Relaxed surfaces of O25Mg26 (R-3)

Miller indices refer to the conventional cell with roughly a = 10.7 Å, c = 14.6 Å. A slab's termination, or an adsorbate's site, needn't be the most stable one. Unless it was free, the lattice is the bulk crystal's, which may come from another functional.

A (13-44) slab (130 Mg and 125 O atoms), relaxed in r2SCAN:
255
Lattice="13.3161 0 0 -5.3266 17.3111 0 0 0 22.7727" pbc="T T F"
Mg -1.352 9.257 7.144
Mg 1.392 10.631 7.144
Mg -2.725 12.007 7.144
Mg 0.021 13.379 7.146
O 7.323 15.317 7.149
Mg 0 0.008 7.181
Mg 6.66 0.006 7.202
O 4.662 0.671 7.164
O 11.315 0.672 7.151
Mg 2.662 1.336 7.204
Mg 9.318 1.335 7.199
O 0.669 2.005 7.151
O 7.322 1.997 7.16
Mg 5.326 2.663 7.205
Mg 11.985 2.663 7.203
O 3.331 3.328 7.165
O 9.984 3.33 7.16
Mg 1.336 3.995 7.198
Mg 7.986 3.991 7.197
O -0.663 4.657 7.159
O 5.99 4.657 7.16
Mg 3.996 5.319 7.206
Mg 10.653 5.319 7.194
O 2.001 5.981 7.162
O 8.649 5.988 7.155
Mg 0.005 6.641 7.2
Mg 6.649 6.653 7.197
O -2.005 7.304 7.152
O 4.657 7.316 7.158
Mg 2.668 7.971 7.197
Mg 9.306 7.982 7.192
O 0.674 8.634 7.159
O 7.314 8.649 7.157
Mg 5.326 9.315 7.2
O 3.344 9.979 7.154
O 9.969 9.979 7.156
Mg 7.975 10.645 7.198
O 5.991 11.318 7.157
Mg 4.008 11.991 7.197
O 2.015 12.66 7.159
O 8.639 12.656 7.157
Mg 6.656 13.317 7.195
O -2.004 14.001 7.162
O 4.667 13.987 7.162
Mg -4.002 14.667 7.2
Mg 2.678 14.658 7.2
O 0.673 15.333 7.158
Mg -1.333 15.995 7.196
Mg 5.332 15.987 7.203
O 3.331 16.649 7.163
O -3.326 16.655 7.152
O 6.659 0.002 9.29
Mg 4.665 0.669 9.28
Mg 11.299 0.675 9.279
O 2.672 1.337 9.291
O 9.318 1.333 9.29
Mg 0.673 2.017 9.279
Mg 7.322 1.996 9.28
O 5.328 2.663 9.292
O 11.982 2.671 9.289
Mg 3.334 3.332 9.283
Mg 9.982 3.335 9.283
O 1.334 3.995 9.29
O 7.986 3.988 9.283
Mg -0.663 4.662 9.278
Mg 5.995 4.661 9.284
O 3.994 5.324 9.291
O 10.657 5.324 9.28
Mg 1.997 5.991 9.28
Mg 8.653 5.991 9.262
O 0 6.655 9.284
O 6.65 6.657 9.281
Mg -2.003 7.318 9.277
Mg 4.657 7.323 9.278
O 2.664 7.987 9.283
O 9.322 7.993 9.276
Mg 0.663 8.659 9.261
Mg 7.324 8.651 9.28
O -1.329 9.328 9.264
O 5.325 9.32 9.284
Mg 3.331 9.982 9.27
Mg 9.994 9.992 9.257
O 1.325 10.655 9.264
O 7.988 10.654 9.282
Mg -0.665 11.318 9.323
Mg 5.994 11.316 9.274
O -2.655 11.982 9.266
O 3.995 11.982 9.281
Mg 1.989 12.649 9.258
Mg 8.653 12.649 9.276
O -0.003 13.311 9.267
O 6.656 13.316 9.285
Mg -1.993 13.974 9.262
Mg 4.657 13.983 9.276
O -3.992 14.642 9.287
O 2.66 14.651 9.287
Mg 0.668 15.318 9.278
Mg 7.317 15.298 9.279
O -1.328 15.982 9.287
O 5.319 15.979 9.288
Mg -3.31 16.641 9.28
Mg 3.325 16.646 9.281
Mg 0.003 -0.001 11.412
O 4.662 0.665 11.387
O 11.316 0.666 11.393
Mg 2.657 1.332 11.386
Mg 9.318 1.33 11.394
O 0.67 2.001 11.397
O 7.319 1.994 11.395
Mg 5.324 2.665 11.389
Mg 11.988 2.658 11.386
O 3.329 3.326 11.395
O 9.99 3.321 11.389
Mg 1.334 3.998 11.393
Mg 7.983 3.977 11.392
O -0.663 4.661 11.387
O 5.983 4.654 11.392
Mg 3.99 5.324 11.391
Mg 10.669 5.321 11.386
O 1.997 5.992 11.386
Mg 0.004 6.661 11.382
Mg 6.642 6.664 11.387
O -1.988 7.33 11.38
O 4.658 7.324 11.386
Mg 2.66 7.986 11.38
Mg 9.328 8.007 11.381
O 0.666 8.659 11.378
O 7.321 8.664 11.384
Mg -1.329 9.319 11.384
Mg 5.323 9.326 11.386
O 3.325 9.984 11.376
O 9.992 9.991 11.378
Mg 1.338 10.652 11.387
Mg 7.993 10.654 11.379
O -0.667 11.32 11.386
O 5.995 11.319 11.38
Mg -2.668 11.986 11.385
Mg 3.992 11.985 11.361
O 8.659 12.649 11.381
O 1.989 12.65 11.376
Mg -0.001 13.323 11.387
Mg 6.654 13.312 11.389
O -1.994 13.98 11.384
O 4.66 13.985 11.381
Mg 2.662 14.645 11.389
Mg -3.994 14.651 11.384
O 0.663 15.315 11.389
O 7.324 15.31 11.392
Mg -1.331 15.973 11.385
Mg 5.33 15.984 11.384
O -3.32 16.645 11.397
O 3.326 16.647 11.391
Mg 1.336 17.309 11.388
Mg 4.66 0.666 13.449
O 0 0.002 13.492
O 6.65 0.003 13.507
Mg 11.317 0.668 13.499
O 2.67 1.33 13.509
O 9.322 1.331 13.491
Mg 0.664 2.003 13.502
Mg 7.317 1.993 13.516
O 5.324 2.657 13.509
O 11.986 2.665 13.488
Mg 3.332 3.326 13.511
Mg 9.987 3.334 13.492
O 1.331 3.998 13.49
O 7.989 3.992 13.497
Mg -0.663 4.662 13.494
Mg 5.997 4.667 13.496
O 3.995 5.33 13.489
O 10.661 5.327 13.491
Mg 1.997 5.994 13.493
Mg 8.658 5.994 13.511
O 0 6.661 13.482
O 6.654 6.661 13.493
Mg -2 7.323 13.489
Mg 4.658 7.322 13.495
O 2.661 7.99 13.483
O 9.325 7.997 13.489
Mg 7.329 8.649 13.49
Mg 0.661 8.653 13.489
O -1.333 9.321 13.481
O 5.329 9.314 13.484
Mg 3.322 9.968 13.493
Mg 9.989 9.989 13.493
O 1.323 10.648 13.482
O 7.993 10.652 13.483
Mg -0.67 11.315 13.493
Mg 6.011 11.309 13.494
O -2.664 11.982 13.483
Mg 8.659 12.65 13.492
Mg 1.978 12.655 13.493
O -0.004 13.314 13.485
O 6.665 13.317 13.485
Mg -2 13.977 13.494
Mg 4.667 13.998 13.494
O -3.992 14.645 13.486
O 2.66 14.654 13.486
Mg 0.661 15.321 13.511
Mg 7.327 15.313 13.497
O -1.329 15.984 13.506
O 5.328 15.98 13.488
Mg -3.321 16.647 13.515
Mg 3.332 16.647 13.497
O 11.32 0.667 15.616
Mg 9.335 1.34 15.575
Mg 2.603 1.354 15.629
O 0.651 2.006 15.619
O 7.342 2.006 15.617
Mg 5.347 2.727 15.628
Mg 11.985 2.669 15.573
O 9.997 3.336 15.615
O 3.321 3.35 15.614
Mg 1.327 4.014 15.575
Mg 8.005 4.002 15.58
O -0.663 4.669 15.615
O 5.999 4.68 15.621
Mg 3.989 5.343 15.573
Mg 10.662 5.331 15.576
O 1.994 6.003 15.611
O 8.662 5.997 15.617
Mg -0.001 6.665 15.567
Mg 6.658 6.666 15.578
O -1.996 7.328 15.612
O 4.658 7.328 15.613
Mg 2.659 7.99 15.575
Mg 9.325 7.993 15.576
O 0.663 8.657 15.608
O 7.327 8.655 15.613
Mg -1.331 9.321 15.568
Mg 5.326 9.321 15.57
O 3.326 9.98 15.622
O 9.989 9.988 15.613
Mg 1.333 10.648 15.568
Mg 7.993 10.649 15.574
O -0.668 11.314 15.608
O 5.996 11.313 15.622
Mg -2.666 11.979 15.571
Mg 3.995 11.977 15.592
O 1.994 12.641 15.621
O 8.653 12.646 15.609
Mg 0.001 13.3 15.577
Mg 6.652 13.309 15.57
O -2.005 13.963 15.615
O 4.662 13.979 15.624
Mg -4.01 14.638 15.572
Mg 2.67 14.629 15.572
O 0.673 15.294 15.611
O 7.318 15.309 15.611
Mg -1.353 15.917 15.627
Mg 5.328 15.979 15.578
O -3.346 16.635 15.614
O 3.345 16.639 15.615
Mg 1.393 17.289 15.628
Mg 7.977 17.305 15.576

A (12-32) slab (104 Mg and 100 O atoms), relaxed in r2SCAN with the first 73 atoms held:
204
Lattice="11.5322 0 0 0.7689 13.2939 0 0 0 26.983" pbc="T T F"
Mg 1.538 1.916 11.304
Mg 1.92 8.561 11.298
O 1.153 6.608 11.416
O 1.538 13.249 11.424
Mg 0.381 4.646 11.529
Mg 0.768 11.291 11.546
O 11.144 2.684 11.659
O 11.533 9.336 11.667
Mg 10.376 0.732 11.789
Mg 10.767 7.377 11.791
O 9.987 5.426 11.903
O 10.381 12.071 11.908
Mg 9.227 3.468 12.031
Mg 9.609 10.115 12.03
O 8.455 1.512 12.153
O 8.849 8.157 12.158
Mg 8.069 6.206 12.271
Mg 8.46 12.851 12.272
O 7.303 4.247 12.394
O 7.693 10.899 12.402
Mg 6.536 2.292 12.515
Mg 6.923 8.937 12.533
O 5.766 0.334 12.638
O 6.151 6.975 12.646
Mg 5.384 5.022 12.763
Mg 5.766 11.667 12.757
O 4.615 3.067 12.882
O 4.992 9.715 12.89
Mg 3.844 1.109 13.002
Mg 4.233 7.761 13.002
O 3.469 5.806 13.125
O 3.844 12.447 13.126
Mg 2.705 3.841 13.246
Mg 3.074 10.494 13.251
O 1.924 1.882 13.368
O 2.307 8.539 13.37
Mg 1.544 6.594 13.491
Mg 1.924 13.224 13.492
O 1.153 11.271 13.614
Mg 11.526 2.654 13.736
Mg 11.915 9.318 13.736
O 10.763 0.709 13.857
O 11.146 7.366 13.859
Mg 10.365 5.407 13.981
Mg 10.765 12.048 13.976
O 9.601 3.442 14.102
O 9.995 10.095 14.101
Mg 8.837 1.487 14.225
Mg 9.226 8.139 14.225
O 8.455 6.181 14.345
O 8.847 12.826 14.338
Mg 7.686 4.226 14.464
Mg 8.073 10.875 14.47
O 6.919 2.273 14.581
O 7.304 8.914 14.59
Mg 6.147 0.311 14.694
Mg 6.535 6.956 14.712
O 5.767 5.001 14.833
O 6.146 11.643 14.825
Mg 5.001 3.042 14.956
Mg 5.379 9.691 14.955
O 4.221 1.091 15.069
O 4.615 7.736 15.074
Mg 3.843 5.78 15.196
Mg 4.23 12.427 15.197
O 3.083 3.822 15.324
O 3.458 10.471 15.319
Mg 2.303 1.871 15.437
Mg 2.694 8.516 15.438
O 1.926 6.564 15.568
O 2.306 13.206 15.56
Mg 1.157 4.602 15.699
Mg 1.538 11.251 15.681
Mg 0.772 8.461 7.083
O 11.616 6.621 7.241
Mg 11.308 11.211 7.316
Mg 10.838 4.762 7.424
O 10.157 2.842 7.491
O 10.572 9.354 7.555
Mg 9.422 0.953 7.653
Mg 9.815 7.414 7.715
O 9.581 12.196 7.726
O 9.047 5.506 7.816
Mg 8.733 10.151 7.947
O 7.584 1.586 8.031
Mg 8.331 3.56 7.955
O 7.97 8.216 8.029
Mg 7.211 6.261 8.201
Mg 7.646 12.92 8.169
O 6.462 4.298 8.278
O 6.897 10.967 8.25
Mg 5.724 2.34 8.429
Mg 6.11 8.988 8.402
O 4.984 0.381 8.51
O 5.346 7.021 8.504
Mg 4.595 5.056 8.668
Mg 5.004 11.724 8.655
O 3.846 3.098 8.753
O 4.243 9.759 8.751
Mg 3.098 1.146 8.906
Mg 3.498 7.781 8.898
O 2.723 5.815 9.007
Mg 2.363 10.565 9.02
O 3.119 12.499 9.021
O 1.542 8.561 9.058
Mg 1.995 3.852 9.165
Mg 0.798 6.56 9.207
O 1.217 1.92 9.252
O 11.559 4.633 9.376
O 11.932 11.327 9.386
Mg 1.259 13.283 9.381
Mg 10.818 2.691 9.465
O 10.035 0.756 9.63
Mg 11.125 9.343 9.588
O 10.345 7.397 9.742
Mg 10.01 12.12 9.802
Mg 9.566 5.448 9.867
O 8.815 3.497 9.987
O 9.224 10.165 9.971
Mg 8.055 1.561 10.1
Mg 8.438 8.181 10.108
O 7.656 6.226 10.239
O 8.084 12.889 10.214
Mg 7.306 10.947 10.34
Mg 6.896 4.27 10.353
O 6.141 2.314 10.476
Mg 5.376 0.364 10.583
Mg 5.741 6.983 10.594
O 4.989 5.043 10.721
O 5.388 11.702 10.717
Mg 4.232 3.085 10.836
Mg 4.59 9.749 10.818
O 3.82 7.786 10.946
O 3.47 1.134 10.965
Mg 3.058 5.823 11.068
Mg 3.468 12.469 11.064
O 2.308 3.865 11.191
O 2.672 10.505 11.165
O 0.379 2.628 15.789
O 0.785 9.326 15.807
Mg 11.154 0.696 15.915
Mg 11.559 7.3 15.923
O 10.744 5.377 16.028
O 11.17 12.02 16.042
Mg 9.993 3.438 16.147
Mg 10.38 10.054 16.153
O 9.233 1.462 16.263
O 9.619 8.117 16.264
Mg 8.842 6.153 16.398
Mg 9.248 12.801 16.388
O 8.08 4.201 16.513
O 8.477 10.843 16.51
Mg 7.334 2.28 16.633
Mg 7.705 8.868 16.642
O 6.937 6.928 16.749
Mg 6.136 4.971 16.91
Mg 6.557 11.595 16.877
O 5.416 2.997 16.989
O 5.78 9.676 17.013
Mg 4.636 1.087 17.117
Mg 5.013 7.656 17.153
O 4.237 5.737 17.29
O 4.606 12.382 17.276
Mg 3.881 10.422 17.391
Mg 3.405 3.838 17.501
O 2.667 1.862 17.585
O 3.056 8.569 17.576
O 1.454 4.558 17.732
Mg 2.66 13.286 17.73
Mg 0.693 2.673 17.818
Mg 1.077 9.213 17.821
O 11.498 0.685 17.983
Mg 2.243 6.487 17.955
O 11.86 7.329 17.981
O 1.881 11.239 18.017
Mg 11.127 5.364 18.087
Mg 11.473 12.033 18.071
O 10.364 3.405 18.231
O 10.78 10.063 18.239
Mg 9.617 1.468 18.31
Mg 9.989 8.074 18.316
O 9.239 6.131 18.478
O 9.636 12.776 18.492
Mg 8.479 4.19 18.564
Mg 8.877 10.809 18.553
O 7.757 2.214 18.72
O 8.153 8.878 18.705
Mg 7.018 0.266 18.811
Mg 7.341 6.877 18.805
Mg 5.882 2.992 19.028
O 6.598 4.94 18.971
Mg 6.284 9.619 19.044
O 6.994 11.567 18.976
O 5.182 0.992 19.168
O 5.59 7.737 19.179
Mg 5.206 12.416 19.27
Mg 4.575 5.586 19.411
Mg 3.392 1.777 19.548
O 4.051 3.614 19.463
Mg 3.791 8.361 19.535
O 4.294 10.368 19.551
O 2.996 6.683 19.773
Mg 2.737 11.468 19.774
O 3.39 13.228 19.761

A (12-32) slab (104 Mg and 100 O atoms), relaxed in r2SCAN with the first 75 atoms held:
204
Lattice="11.5322 0 0 0.7689 13.2939 0 0 0 26.8614" pbc="T T F"
Mg 7.686 4.226 11.176
Mg 8.073 10.875 11.182
O 6.919 2.273 11.294
O 7.304 8.914 11.302
Mg 6.147 0.311 11.407
Mg 6.535 6.956 11.424
O 5.767 5.001 11.545
O 6.146 11.643 11.538
Mg 5.001 3.042 11.669
Mg 5.379 9.691 11.667
O 4.221 1.091 11.781
O 4.615 7.736 11.786
Mg 3.843 5.78 11.908
Mg 4.23 12.427 11.909
O 3.083 3.822 12.036
O 3.458 10.471 12.032
Mg 2.303 1.871 12.149
Mg 2.694 8.516 12.15
O 1.926 6.564 12.28
O 2.306 13.206 12.272
Mg 1.157 4.602 12.411
Mg 1.538 11.251 12.394
O 0.385 2.64 12.524
O 0.769 9.293 12.516
Mg 11.15 0.687 12.641
Mg 11.532 7.332 12.636
O 10.758 5.38 12.768
O 11.15 12.026 12.76
Mg 9.999 3.426 12.88
Mg 10.379 10.068 12.88
O 9.235 1.471 13.003
O 9.61 8.112 13.004
Mg 8.84 6.159 13.129
Mg 9.24 12.8 13.125
O 8.073 4.204 13.248
O 8.459 10.841 13.246
Mg 7.31 2.259 13.369
Mg 7.69 8.889 13.37
O 6.919 6.936 13.492
Mg 6.149 4.983 13.614
Mg 6.529 11.613 13.614
O 5.38 3.031 13.737
O 5.766 9.668 13.735
Mg 4.599 1.072 13.859
Mg 4.999 7.713 13.854
O 4.229 5.76 13.979
O 4.604 12.401 13.98
Mg 3.46 3.804 14.103
Mg 3.84 10.446 14.103
O 2.689 1.846 14.223
O 3.081 8.492 14.216
Mg 2.307 6.54 14.348
Mg 2.689 13.185 14.342
O 1.538 4.579 14.468
O 1.921 11.232 14.46
Mg 0.768 2.621 14.59
Mg 1.15 9.27 14.573
O 11.533 0.666 14.711
O 11.913 7.308 14.703
Mg 11.145 5.356 14.833
Mg 11.536 12.001 14.834
O 10.756 10.05 14.947
O 10.381 3.401 14.952
Mg 9.609 1.445 15.074
Mg 9.996 8.092 15.075
O 9.224 6.136 15.197
O 9.618 12.781 15.202
Mg 8.46 4.181 15.316
Mg 8.838 10.83 15.315
O 7.693 2.229 15.446
O 8.072 8.871 15.438
Mg 6.923 0.267 15.577
Mg 7.304 6.916 15.559
O 6.535 4.958 15.682
O 6.92 11.599 15.69
O 5.824 2.066 7.074
Mg 5.036 0.356 7.278
Mg 5.371 6.814 7.328
O 4.703 5.077 7.399
O 5.131 11.749 7.375
Mg 4.213 3.09 7.452
O 3.836 7.968 7.561
Mg 4.369 9.946 7.577
O 3.245 1.13 7.692
Mg 2.896 5.729 7.833
Mg 3.306 12.53 7.841
O 2.181 3.858 7.902
O 2.545 10.556 7.927
Mg 1.858 8.6 8.045
Mg 1.463 1.932 8.072
O 1.129 6.642 8.118
O 1.437 13.256 8.167
Mg 0.323 4.624 8.277
Mg 0.703 11.317 8.318
O 11.101 2.694 8.392
O 11.499 9.338 8.388
Mg 10.351 0.734 8.546
Mg 10.767 7.386 8.539
O 10.009 5.438 8.616
O 10.36 12.056 8.639
Mg 9.221 3.449 8.782
Mg 9.627 10.116 8.787
O 8.498 1.484 8.887
Mg 6.588 2.276 8.872
O 8.862 8.147 8.868
Mg 8.148 6.173 9.023
Mg 8.5 12.838 9.04
O 7.371 4.277 9.124
O 6.2 7.024 9.138
O 7.745 10.862 9.127
O 5.782 0.258 9.287
Mg 7.027 8.968 9.284
Mg 5.422 4.917 9.369
Mg 5.81 11.656 9.36
O 5.035 9.704 9.527
O 4.59 3.066 9.584
Mg 3.838 1.125 9.706
Mg 4.215 7.793 9.697
O 3.456 5.85 9.839
O 3.807 12.445 9.872
Mg 2.714 3.819 9.951
Mg 3.036 10.535 9.992
O 1.889 1.898 10.124
O 2.312 8.557 10.087
Mg 1.541 6.608 10.215
Mg 1.899 13.241 10.229
O 1.129 11.271 10.364
Mg 11.501 2.635 10.467
Mg 11.905 9.328 10.462
O 10.749 0.707 10.606
O 11.152 7.367 10.591
Mg 10.367 5.404 10.705
Mg 10.756 12.058 10.713
O 9.616 3.459 10.842
O 9.997 10.085 10.843
Mg 8.797 1.503 10.935
Mg 9.241 8.14 10.949
O 8.45 6.203 11.069
O 8.841 12.816 11.081
Mg 5.771 2.992 15.794
Mg 6.158 9.642 15.801
O 5.002 1.039 15.925
O 5.393 7.683 15.916
Mg 4.609 5.728 16.03
Mg 4.997 12.385 16.028
O 3.84 3.776 16.144
O 4.231 10.425 16.143
Mg 3.079 1.823 16.272
Mg 3.482 8.463 16.273
O 2.695 6.507 16.387
O 3.079 13.161 16.389
Mg 1.937 4.546 16.515
Mg 2.331 11.222 16.515
O 1.168 2.594 16.63
Mg 0.402 0.638 16.752
Mg 0.778 7.259 16.756
O 11.54 5.321 16.883
O 11.926 11.974 16.885
Mg 10.79 3.36 17.001
Mg 11.156 10.016 17.006
O 10.018 1.41 17.13
O 10.394 8.05 17.129
Mg 9.619 6.1 17.285
Mg 10.01 12.755 17.285
O 8.818 4.179 17.454
O 9.205 10.824 17.455
Mg 8.035 2.251 17.626
Mg 8.416 8.896 17.628
Mg 6.825 4.924 17.743
O 7.282 0.246 17.786
O 6.1 2.99 17.85
O 7.664 6.891 17.791
Mg 7.211 11.573 17.754
O 6.485 9.634 17.851
Mg 5.323 1.046 17.976
Mg 5.712 7.687 17.976
O 4.974 5.724 18.09
O 5.359 12.373 18.092
Mg 4.222 3.762 18.198
Mg 4.607 10.411 18.201
O 3.462 1.803 18.355
Mg 3.091 6.483 18.438
O 3.851 8.446 18.362
Mg 3.48 13.137 18.442
O 2.346 4.531 18.589
O 2.736 11.182 18.601
Mg 1.597 2.574 18.671
Mg 1.99 9.221 18.7
O 0.83 0.601 18.834
O 1.214 7.241 18.846
Mg 0.465 5.285 18.924
Mg 0.853 11.939 18.917
O 11.284 3.339 19.064
O 11.671 9.988 19.07
Mg 10.534 1.391 19.152
Mg 10.921 8.04 19.15
Mg 9.447 4.017 19.449
O 10.091 6.012 19.354
O 10.48 12.664 19.352
Mg 9.828 10.669 19.458
O 8.738 2.162 19.59
O 9.125 8.809 19.589
Mg 8.03 0.367 19.755
Mg 8.417 7.015 19.752
